Relaxed surfaces of TbBi2O4Cl (P4/mmm)

Miller indices refer to the conventional cell with roughly a = 3.9 Å, c = 8.9 Å. A slab's termination, or an adsorbate's site, needn't be the most stable one. Unless it was free, the lattice is the bulk crystal's, which may come from another functional.

A (001) slab (8 Bi, 4 Cl, 16 O and 4 Tb atoms), relaxed in r2SCAN+rVV10:
32
Lattice="5.4566 0 0 0 5.4566 0 0 0 33.2194" pbc="T T F"
Cl 0 0 8.045
Bi 2.728 0 9.68
Bi 0 2.728 9.68
O 1.379 1.379 10.792
O 4.078 1.379 10.792
O 1.379 4.078 10.792
O 4.078 4.078 10.792
Tb 0 0 12.163
Tb 2.728 2.728 12.191
O 1.36 1.36 13.561
O 4.096 1.36 13.561
O 1.36 4.096 13.561
O 4.096 4.096 13.561
Bi 2.728 0 14.665
Bi 0 2.728 14.665
Cl 0 0 16.618
Cl 2.728 2.728 16.601
Bi 2.728 0 18.554
Bi 0 2.728 18.554
O 1.368 1.368 19.659
O 4.089 1.368 19.659
O 1.368 4.089 19.659
O 4.089 4.089 19.659
Tb 0 0 21.029
Tb 2.728 2.728 21.056
O 1.349 1.349 22.427
O 4.107 1.349 22.427
O 1.349 4.107 22.427
O 4.107 4.107 22.427
Bi 2.728 0 23.539
Bi 0 2.728 23.539
Cl 2.728 2.728 25.174

A (001) slab (12 Bi, 6 Cl, 24 O and 6 Tb atoms), relaxed in r2SCAN+rVV10 with the first 18 atoms held:
48
Lattice="5.4566 0 0 0 5.4566 0 0 0 42.1391" pbc="T T F"
Cl 0 0 16.61
Cl 2.728 2.728 16.61
Bi 2.728 0 18.578
Bi 0 2.728 18.578
O 1.364 1.364 19.683
O 4.092 1.364 19.683
O 1.364 4.092 19.683
O 4.092 4.092 19.683
Tb 0 0 21.07
Tb 2.728 2.728 21.07
O 1.364 1.364 22.457
O 4.092 1.364 22.457
O 1.364 4.092 22.457
O 4.092 4.092 22.457
Bi 2.728 0 23.561
Bi 0 2.728 23.561
Cl 0 0 25.529
Cl 2.728 2.728 25.529
Cl 0 0 8.045
Bi 2.728 0 9.68
Bi 0 2.728 9.68
O 1.379 1.379 10.792
O 4.078 1.379 10.792
O 1.379 4.078 10.792
O 4.078 4.078 10.792
Tb 0 0 12.163
Tb 2.728 2.728 12.191
O 1.36 1.36 13.561
O 4.096 1.36 13.561
O 1.36 4.096 13.561
O 4.096 4.096 13.561
Bi 2.728 0 14.665
Bi 0 2.728 14.665
Bi 2.728 0 27.474
Bi 0 2.728 27.474
O 1.368 1.368 28.579
O 4.089 1.368 28.579
O 1.368 4.089 28.579
O 4.089 4.089 28.579
Tb 0 0 29.949
Tb 2.728 2.728 29.976
O 1.349 1.349 31.347
O 4.107 1.349 31.347
O 1.349 4.107 31.347
O 4.107 4.107 31.347
Bi 2.728 0 32.459
Bi 0 2.728 32.459
Cl 2.728 2.728 34.094
